Relaxed structures: Pnma GdGaO3(100) on P3221 SiO2(10-10)

2 cells of GdGaO3(100) on 3 of SiO2(10-10), with [001] along [0001]; the film is strained by +1.8% and −3.5% in the plane and +1.2% along its normal. The learned potential PET-MAD placed the film on the substrate, for up to three pairs of terminations. DFT then relaxed up to 6 Å on each side of the interface, with the rest of the substrate held and the rest of the film rigid, and the same atoms of each slab alone.

The interface (28 Ga, 28 Gd, 174 O and 45 Si atoms), relaxed in r2SCAN+rVV10:
275
Lattice="0 5.3827 0 -14.622 0 0 0 0 53.76" pbc="T T F"
O -10.149 4.505 6.566
O -5.275 4.505 6.566
O -0.401 4.505 6.566
Si -9.779 3.753 7.817
Si -4.905 3.753 7.817
Si -0.031 3.753 7.817
O -10.487 2.419 8.359
O -5.613 2.419 8.359
O -0.739 2.419 8.359
O -13.547 4.196 8.913
O -8.673 4.196 8.913
O -3.799 4.196 8.913
O -12.494 1.178 9.503
O -7.62 1.178 9.503
O -2.746 1.178 9.503
Si -11.027 1.794 9.749
Si -6.153 1.794 9.749
Si -1.279 1.794 9.749
Si -13.462 5.38 10.025
Si -8.588 5.38 10.025
Si -3.714 5.38 10.025
O -10.067 0.599 10.255
O -5.193 0.599 10.255
O -0.319 0.599 10.255
O -11.06 2.972 10.851
O -6.186 2.972 10.851
O -1.312 2.972 10.851
O -12.926 4.76 11.408
O -8.052 4.76 11.408
O -3.178 4.76 11.408
Si -12.003 3.579 12.011
Si -7.129 3.579 12.011
Si -2.255 3.579 12.011
O -12.946 2.396 12.576
O -8.072 2.396 12.576
O -3.198 2.396 12.576
O -11.078 4.193 13.176
O -6.204 4.193 13.176
O -1.33 4.193 13.176
O -10.093 1.19 13.744
O -5.219 1.19 13.744
O -0.345 1.19 13.744
Si -13.49 1.794 13.97
Si -8.616 1.794 13.97
Si -3.742 1.794 13.97
Si -11.053 0 14.27
Si -6.179 0 14.27
Si -1.305 0 14.27
O -12.53 0.604 14.496
O -7.656 0.604 14.496
O -2.782 0.604 14.496
O -13.515 2.984 15.065
O -8.641 2.984 15.065
O -3.767 2.984 15.065
O -10.51 4.779 15.663
O -5.636 4.779 15.663
O -0.762 4.779 15.663
Si -14.449 3.588 16.231
Si -9.575 3.588 16.231
Si -4.701 3.588 16.231
O -10.51 2.398 16.799
O -5.636 2.398 16.799
O -0.762 2.398 16.799
O -13.515 4.193 17.397
O -8.641 4.193 17.397
O -3.767 4.193 17.397
O -12.53 1.19 17.965
O -7.656 1.19 17.965
O -2.782 1.19 17.965
Si -11.053 1.794 18.191
Si -6.179 1.794 18.191
Si -1.305 1.794 18.191
Si -13.49 0 18.491
Si -8.616 0 18.491
Si -3.742 0 18.491
O -10.093 0.604 18.717
O -5.219 0.604 18.717
O -0.345 0.604 18.717
O -11.078 2.984 19.286
O -6.204 2.984 19.286
O -1.33 2.984 19.286
O -12.947 4.779 19.884
O -8.073 4.779 19.884
O -3.199 4.779 19.884
Si -12.012 3.588 20.452
Si -7.138 3.588 20.452
Si -2.264 3.588 20.452
O -12.947 2.398 21.02
O -8.073 2.398 21.02
O -3.199 2.398 21.02
O -11.078 4.193 21.618
O -6.204 4.193 21.618
O -1.33 4.193 21.618
O -10.093 1.19 22.186
O -5.219 1.19 22.186
O -0.345 1.19 22.186
Si -13.49 1.794 22.412
Si -8.616 1.794 22.412
Si -3.742 1.794 22.412
Si -6.185 0.023 22.689
Si -11.04 5.379 22.714
Si -1.29 5.377 22.726
O -12.514 0.602 22.913
O -7.675 0.586 22.924
O -2.77 0.61 22.943
O -8.65 2.972 23.5
O -3.776 2.983 23.509
O -13.638 2.87 23.619
O -10.451 4.787 24.103
O -0.713 4.791 24.118
O -5.542 4.918 24.067
Si -4.812 3.587 24.583
Si -9.501 3.617 24.691
Si -14.597 3.499 24.776
O -6.001 2.538 24.855
O -1.169 2.544 25.344
O -10.422 2.515 25.42
O -8.411 4.199 25.751
O -12.375 0.851 25.929
O -13.615 3.887 26.024
O -4.03 3.971 25.952
O -7.878 1.406 26.305
Si -6.391 2.08 26.359
O -2.772 0.721 26.549
Si -11.073 1.551 26.525
O -5.412 0.829 26.601
O -0.097 0.702 26.739
Si -1.408 1.605 26.657
Si -8.505 0.031 26.801
Si -13.348 5.279 26.822
O -10.108 0.279 26.935
Si -4.146 5.307 26.866
O -6.316 3.22 27.441
O -11.329 2.349 27.912
O -1.532 2.382 28.069
O -12.555 5.049 28.274
O -8.12 5.028 28.35
O -4.395 4.901 28.444
O -0.718 4.907 28.857
Gd -10.235 3.943 29.085
Gd -2.548 3.889 29.406
Ga -11.991 1.298 29.506
O -6.37 1.447 29.455
O -13.733 1.862 29.542
Ga -0.879 1.226 29.586
Gd -6.368 3.729 29.551
Ga -8.194 1.079 29.695
O -10.162 0.673 29.759
Ga -4.605 1.058 29.799
O -2.766 0.782 29.921
Gd -13.785 4.019 30.034
O -8.566 2.868 30.178
O -4.323 2.844 30.585
O -11.479 2.906 30.663
O -1.257 2.774 30.87
O -12.267 0.163 31.261
O -7.988 0.194 31.343
O -4.958 0.102 31.369
O -0.603 0.14 31.433
Gd -10.141 1.282 31.988
Gd -2.705 1.238 32.12
O -6.497 3.315 32.056
O -13.7 3.365 32.284
Ga -4.655 3.858 32.342
Ga -11.902 3.915 32.389
Ga -8.215 3.96 32.419
Ga -0.919 3.897 32.461
O -10.065 4.432 32.544
O -2.799 4.375 32.552
Gd -6.425 1.149 32.766
Gd -13.736 1.154 32.755
O -8.624 2.294 33.45
O -11.513 2.28 33.512
O -4.278 2.274 33.486
O -1.313 2.303 33.589
O -12.315 4.958 34.077
O -7.877 4.985 34.083
O -5.004 4.958 34.077
O -0.566 4.985 34.083
Gd -10.094 3.832 34.824
Gd -2.783 3.832 34.824
O -13.732 1.801 35.012
O -6.421 1.801 35.012
Ga -11.919 1.222 35.196
Ga -8.263 1.222 35.196
Ga -4.608 1.222 35.196
Ga -0.952 1.222 35.196
O -10.105 0.645 35.377
O -2.794 0.645 35.377
Gd -13.744 3.994 35.564
Gd -6.433 3.994 35.564
O -8.648 2.842 36.305
O -1.337 2.842 36.305
O -11.523 2.87 36.312
O -4.212 2.87 36.312
O -12.305 0.151 36.88
O -7.867 0.178 36.875
O -4.994 0.151 36.88
O -0.556 0.178 36.875
Gd -10.088 1.306 37.623
Gd -2.777 1.306 37.623
O -13.761 3.338 37.81
O -6.45 3.338 37.81
Ga -11.918 3.914 37.992
Ga -8.263 3.916 37.992
Ga -4.607 3.914 37.992
Ga -0.952 3.916 37.992
O -10.076 4.494 38.173
O -2.765 4.494 38.173
Gd -13.749 1.14 38.362
Gd -6.438 1.14 38.362
O -11.531 2.295 39.105
O -8.66 2.268 39.109
O -4.22 2.295 39.105
O -1.349 2.268 39.109
O -12.315 4.958 39.671
O -7.877 4.985 39.677
O -5.004 4.958 39.671
O -0.566 4.985 39.677
Gd -10.094 3.832 40.418
Gd -2.783 3.832 40.418
O -13.732 1.801 40.606
O -6.421 1.801 40.606
Ga -11.919 1.222 40.79
Ga -8.263 1.222 40.79
Ga -4.608 1.222 40.79
Ga -0.952 1.222 40.79
O -10.105 0.645 40.971
O -2.794 0.645 40.971
Gd -13.744 3.994 41.158
Gd -6.433 3.994 41.158
O -8.648 2.842 41.899
O -1.337 2.842 41.899
O -11.523 2.87 41.906
O -4.212 2.87 41.906
O -7.874 0.145 42.448
O -0.563 0.145 42.448
O -12.317 0.153 42.45
O -5.006 0.153 42.45
Gd -10.093 1.296 43.165
Gd -2.782 1.296 43.165
O -13.747 3.356 43.452
O -6.436 3.356 43.452
Ga -11.899 3.93 43.589
Ga -8.283 3.926 43.588
Ga -4.589 3.93 43.589
Ga -0.972 3.926 43.588
O -10.089 4.51 43.801
O -2.778 4.51 43.801
Gd -13.749 1.088 43.974
Gd -6.439 1.088 43.974
O -11.551 2.254 44.579
O -8.633 2.254 44.58
O -4.24 2.254 44.579
O -1.322 2.254 44.58
O -12.286 5.026 45.263
O -7.897 5.027 45.266
O -4.975 5.026 45.263
O -0.586 5.027 45.266
Gd -10.091 3.948 46.101
Gd -2.78 3.948 46.101
Ga -11.785 1.396 46.276
Ga -8.398 1.393 46.277
Ga -4.474 1.396 46.276
Ga -1.087 1.393 46.277
O -13.747 1.557 46.29
O -6.436 1.557 46.29
Gd -13.746 3.785 46.578
Gd -6.435 3.785 46.578
O -10.092 0.668 46.698
O -2.781 0.668 46.698
O -11.757 3.034 47.219
O -8.424 3.031 47.221
O -4.446 3.034 47.219
O -1.113 3.031 47.221

The strained slab of Pnma GdGaO3(100) alone (28 Ga, 28 Gd and 84 O atoms), relaxed in r2SCAN+rVV10:
140
Lattice="0 5.3827 0 -14.622 0 0 0 0 32" pbc="T T F"
O -12.081 4.81 6.726
O -8.112 4.81 6.726
O -4.77 4.81 6.726
O -0.801 4.81 6.726
O -13.752 1.754 7.288
O -6.441 1.754 7.288
Gd -10.097 4.014 7.362
Gd -2.785 4.014 7.362
O -10.096 0.914 7.633
O -2.785 0.914 7.633
Ga -12.049 1.051 7.681
Ga -8.143 1.052 7.681
Ga -4.738 1.051 7.681
Ga -0.832 1.052 7.681
Gd -13.752 3.89 7.879
Gd -6.441 3.89 7.879
O -11.579 2.773 8.712
O -8.614 2.774 8.711
O -4.268 2.773 8.712
O -1.303 2.774 8.711
O -12.268 0.159 9.371
O -7.923 0.16 9.372
O -4.957 0.159 9.371
O -0.612 0.16 9.372
Gd -10.094 1.335 10.003
Gd -2.783 1.335 10.003
O -13.753 3.34 10.204
O -6.442 3.34 10.204
Ga -11.944 3.884 10.4
Ga -8.25 3.888 10.401
Ga -4.633 3.884 10.4
Ga -0.939 3.888 10.4
O -10.096 4.43 10.498
O -2.785 4.43 10.498
Gd -13.75 1.139 10.806
Gd -6.439 1.139 10.806
O -11.541 2.286 11.533
O -8.645 2.293 11.537
O -4.23 2.286 11.533
O -1.334 2.293 11.537
O -12.321 4.954 12.086
O -7.882 4.981 12.092
O -5.01 4.954 12.086
O -0.571 4.981 12.092
Gd -10.099 3.828 12.833
Gd -2.788 3.828 12.833
O -13.737 1.797 13.021
O -6.426 1.797 13.021
Ga -11.924 1.218 13.205
Ga -8.268 1.218 13.205
Ga -4.613 1.218 13.205
Ga -0.957 1.218 13.205
O -10.111 0.641 13.386
O -2.8 0.641 13.386
Gd -13.749 3.99 13.573
Gd -6.438 3.99 13.573
O -8.653 2.838 14.314
O -1.342 2.838 14.314
O -11.528 2.866 14.321
O -4.217 2.866 14.321
O -12.31 0.147 14.889
O -4.999 0.147 14.889
O -7.872 0.174 14.884
O -0.561 0.174 14.884
Gd -10.093 1.302 15.632
Gd -2.782 1.302 15.632
O -13.766 3.334 15.819
O -6.455 3.334 15.819
Ga -11.923 3.91 16.001
Ga -8.268 3.911 16.001
Ga -4.612 3.91 16.001
Ga -0.957 3.911 16.001
O -10.081 4.49 16.182
O -2.77 4.49 16.182
Gd -13.754 1.136 16.371
Gd -6.443 1.136 16.371
O -11.537 2.291 17.114
O -8.665 2.264 17.118
O -4.226 2.291 17.114
O -1.354 2.264 17.118
O -12.321 4.954 17.68
O -7.882 4.981 17.686
O -5.01 4.954 17.68
O -0.571 4.981 17.686
Gd -10.099 3.828 18.427
Gd -2.788 3.828 18.427
O -13.737 1.797 18.616
O -6.426 1.797 18.616
Ga -11.924 1.218 18.799
Ga -8.268 1.218 18.799
Ga -4.613 1.218 18.799
Ga -0.957 1.218 18.799
O -10.111 0.641 18.98
O -2.8 0.641 18.98
Gd -13.749 3.99 19.167
Gd -6.438 3.99 19.167
O -8.653 2.838 19.908
O -1.342 2.838 19.908
O -11.528 2.866 19.915
O -4.217 2.866 19.915
O -12.323 0.149 20.459
O -7.879 0.141 20.457
O -5.012 0.149 20.459
O -0.568 0.141 20.457
Gd -10.098 1.292 21.174
Gd -2.787 1.292 21.174
O -13.752 3.352 21.461
O -6.441 3.352 21.461
Ga -11.905 3.926 21.599
Ga -8.288 3.922 21.597
Ga -4.594 3.926 21.599
Ga -0.977 3.922 21.597
O -10.094 4.506 21.81
O -2.783 4.506 21.81
Gd -13.755 1.084 21.983
Gd -6.444 1.084 21.983
O -11.556 2.25 22.588
O -8.638 2.25 22.589
O -4.245 2.25 22.588
O -1.327 2.25 22.589
O -12.291 5.022 23.272
O -7.902 5.023 23.275
O -4.98 5.022 23.272
O -0.591 5.023 23.275
Gd -10.096 3.944 24.11
Gd -2.785 3.944 24.11
Ga -11.79 1.392 24.285
Ga -8.403 1.389 24.287
Ga -4.479 1.392 24.285
Ga -1.092 1.389 24.287
O -13.752 1.553 24.299
O -6.441 1.553 24.299
Gd -13.752 3.781 24.587
Gd -6.441 3.781 24.587
O -10.098 0.664 24.707
O -2.787 0.664 24.707
O -11.762 3.03 25.228
O -8.429 3.027 25.23
O -4.451 3.03 25.228
O -1.118 3.027 25.23

The interface (28 Ga, 28 Gd, 174 O and 45 Si atoms), relaxed in r2SCAN+rVV10:
275
Lattice="0 5.3827 0 -14.622 0 0 0 0 53.76" pbc="T T F"
O -13.638 3.945 6.875
O -8.764 3.945 6.875
O -3.89 3.945 6.875
O -11.87 0.761 7.113
O -6.996 0.761 7.113
O -2.122 0.761 7.113
Si -13.154 5.165 7.664
Si -8.28 5.165 7.664
Si -3.406 5.165 7.664
Si -10.784 1.584 7.882
Si -5.91 1.584 7.882
Si -1.036 1.584 7.882
O -14.216 1.032 7.971
O -9.342 1.032 7.971
O -4.468 1.032 7.971
O -11.064 2.802 8.826
O -6.19 2.802 8.826
O -1.316 2.802 8.826
O -12.652 4.863 9.228
O -7.778 4.863 9.228
O -2.904 4.863 9.228
Si -11.986 3.586 9.924
Si -7.112 3.586 9.924
Si -2.238 3.586 9.924
O -12.996 2.469 10.499
O -8.122 2.469 10.499
O -3.248 2.469 10.499
O -11.05 4.16 11.11
O -6.176 4.16 11.11
O -1.302 4.16 11.11
O -10.09 1.18 11.633
O -5.216 1.18 11.633
O -0.342 1.18 11.633
Si -13.493 1.802 11.878
Si -8.619 1.802 11.878
Si -3.745 1.802 11.878
Si -11.053 0 12.179
Si -6.179 0 12.179
Si -1.305 0 12.179
O -12.53 0.604 12.405
O -7.656 0.604 12.405
O -2.782 0.604 12.405
O -13.515 2.984 12.973
O -8.641 2.984 12.973
O -3.767 2.984 12.973
O -10.51 4.779 13.571
O -5.636 4.779 13.571
O -0.762 4.779 13.571
Si -14.449 3.588 14.139
Si -9.575 3.588 14.139
Si -4.701 3.588 14.139
O -10.51 2.398 14.708
O -5.636 2.398 14.708
O -0.762 2.398 14.708
O -13.515 4.193 15.306
O -8.641 4.193 15.306
O -3.767 4.193 15.306
O -12.53 1.19 15.874
O -7.656 1.19 15.874
O -2.782 1.19 15.874
Si -11.053 1.794 16.1
Si -6.179 1.794 16.1
Si -1.305 1.794 16.1
Si -13.49 0 16.4
Si -8.616 0 16.4
Si -3.742 0 16.4
O -10.093 0.604 16.626
O -5.219 0.604 16.626
O -0.345 0.604 16.626
O -11.078 2.984 17.194
O -6.204 2.984 17.194
O -1.33 2.984 17.194
O -12.947 4.779 17.792
O -8.073 4.779 17.792
O -3.199 4.779 17.792
Si -12.012 3.588 18.36
Si -7.138 3.588 18.36
Si -2.264 3.588 18.36
O -12.947 2.398 18.929
O -8.073 2.398 18.929
O -3.199 2.398 18.929
O -11.078 4.193 19.527
O -6.204 4.193 19.527
O -1.33 4.193 19.527
O -10.093 1.19 20.095
O -5.219 1.19 20.095
O -0.345 1.19 20.095
Si -13.49 1.794 20.321
Si -8.616 1.794 20.321
Si -3.742 1.794 20.321
Si -11.053 0 20.621
Si -6.179 0 20.621
Si -1.305 0 20.621
O -12.53 0.604 20.847
O -7.656 0.604 20.847
O -2.782 0.604 20.847
O -13.515 2.984 21.415
O -8.641 2.984 21.415
O -3.767 2.984 21.415
O -10.549 4.778 22.014
O -5.636 4.751 22.01
O -0.761 4.782 22.021
Si -9.602 3.595 22.547
Si -14.384 3.639 22.58
Si -4.664 3.61 22.631
O -10.525 2.366 23.074
O -0.611 2.412 23.191
O -5.541 2.452 23.367
O -13.34 4.279 23.627
O -8.659 4.284 23.657
O -3.754 4.294 23.784
O -2.622 1.218 24.293
Si -1.121 1.729 24.547
O -7.377 1.007 24.564
Si -10.973 1.939 24.568
O -12.394 1.169 24.658
Si -6.014 1.843 24.796
Si -8.592 5.375 24.836
Si -3.545 0.046 24.919
Si -13.363 5.26 24.907
O -0.231 0.477 25.047
O -9.905 0.873 25.136
O -4.923 0.779 25.361
O -10.93 3.349 25.377
O -1.032 2.843 25.699
O -6.279 3.073 25.849
O -13.032 4.383 26.23
O -8.498 4.522 26.205
O -2.767 4.786 26.191
Si -11.656 3.687 26.813
Si -7.412 3.542 26.931
Si -1.881 3.57 26.855
O -8.05 2.233 27.642
O -11.272 2.324 27.641
O -2.789 2.479 27.646
O -0.806 4.324 27.851
O -11.348 4.818 28
O -7.144 4.576 28.198
O -4.214 4.898 28.476
Gd -9.405 0.606 28.575
Gd -2.347 0.557 28.806
O -5.726 2.538 29.23
O -13.205 2.851 29.192
Ga -3.98 3.257 29.347
Ga -11.288 3.229 29.381
Ga -7.538 3.096 29.479
Ga -0.374 3.294 29.491
O -9.421 3.806 29.519
Gd -13.025 0.614 29.571
Gd -5.779 0.377 29.669
O -2.17 3.819 29.846
O -0.603 1.456 30.127
O -10.933 1.487 30.253
O -8.088 1.455 30.351
O -3.556 1.589 30.462
O -11.637 4.27 30.998
O -14.501 4.36 31.003
O -7.287 4.201 31.062
O -4.383 4.266 31.136
Gd -9.46 3.16 31.732
O -13.095 1.11 31.812
O -5.843 1.067 31.925
Gd -2.259 3.217 31.912
Ga -0.321 0.552 32.032
Ga -11.276 0.517 32.071
Ga -7.651 0.506 32.091
Ga -4.003 0.529 32.094
O -2.139 0.051 32.321
O -9.473 5.346 32.317
Gd -13.115 3.312 32.488
Gd -5.823 3.262 32.513
O -10.946 2.138 33.187
O -8.039 2.133 33.222
O -0.655 2.154 33.169
O -3.654 2.099 33.289
O -14.554 4.845 33.793
O -11.681 4.818 33.8
O -7.243 4.845 33.793
O -4.37 4.818 33.8
Gd -9.464 0.589 34.541
Gd -2.153 0.589 34.541
O -13.137 2.62 34.729
O -5.826 2.62 34.729
Ga -11.295 3.199 34.912
Ga -7.639 3.199 34.913
Ga -3.984 3.199 34.912
Ga -0.328 3.199 34.913
O -9.453 3.775 35.093
O -2.142 3.775 35.093
Gd -13.125 0.426 35.281
Gd -5.814 0.426 35.281
O -10.91 1.579 36.022
O -8.035 1.55 36.029
O -3.599 1.579 36.022
O -0.724 1.55 36.029
O -11.691 4.243 36.591
O -4.38 4.243 36.591
O -14.564 4.27 36.596
O -7.253 4.27 36.596
Gd -9.47 3.115 37.339
Gd -2.159 3.115 37.339
O -13.108 1.083 37.527
O -5.797 1.083 37.527
Ga -11.295 0.505 37.709
Ga -7.64 0.506 37.708
Ga -3.984 0.505 37.709
Ga -0.329 0.506 37.708
O -9.482 5.31 37.89
O -2.171 5.31 37.89
Gd -13.12 3.28 38.079
Gd -5.809 3.28 38.079
O -8.027 2.125 38.822
O -0.716 2.125 38.822
O -10.898 2.153 38.826
O -3.587 2.153 38.826
O -14.554 4.845 39.387
O -11.681 4.818 39.394
O -7.243 4.845 39.387
O -4.37 4.818 39.394
Gd -9.464 0.589 40.135
Gd -2.153 0.589 40.135
O -13.137 2.62 40.323
O -5.826 2.62 40.323
Ga -11.295 3.199 40.506
Ga -7.639 3.199 40.507
Ga -3.984 3.199 40.506
Ga -0.328 3.199 40.507
O -9.453 3.775 40.687
O -2.142 3.775 40.687
Gd -13.125 0.426 40.875
Gd -5.814 0.426 40.875
O -10.91 1.579 41.616
O -8.035 1.55 41.623
O -3.599 1.579 41.616
O -0.724 1.55 41.623
O -14.551 4.268 42.167
O -11.684 4.276 42.164
O -7.24 4.268 42.167
O -4.373 4.276 42.164
Gd -9.465 3.125 42.882
Gd -2.154 3.125 42.882
O -13.122 1.064 43.169
O -5.811 1.064 43.169
Ga -11.275 0.494 43.305
Ga -7.658 0.491 43.306
Ga -3.964 0.494 43.305
Ga -0.347 0.491 43.306
O -9.469 5.293 43.517
O -2.158 5.293 43.517
Gd -13.119 3.332 43.69
Gd -5.808 3.332 43.69
O -10.925 2.167 44.297
O -8.007 2.167 44.296
O -3.614 2.167 44.297
O -0.696 2.167 44.296
O -14.583 4.777 44.98
O -11.661 4.777 44.983
O -7.272 4.777 44.98
O -4.35 4.777 44.983
Gd -9.467 0.472 45.818
Gd -2.156 0.472 45.818
O -13.122 2.863 46.007
O -5.811 2.863 46.007
Ga -11.16 3.027 45.994
Ga -7.773 3.025 45.992
Ga -3.849 3.027 45.994
Ga -0.462 3.025 45.992
Gd -13.123 0.636 46.295
Gd -5.812 0.636 46.295
O -9.466 3.752 46.415
O -2.155 3.752 46.415
O -11.134 1.39 46.938
O -7.801 1.387 46.936
O -3.823 1.39 46.938
O -0.49 1.387 46.936
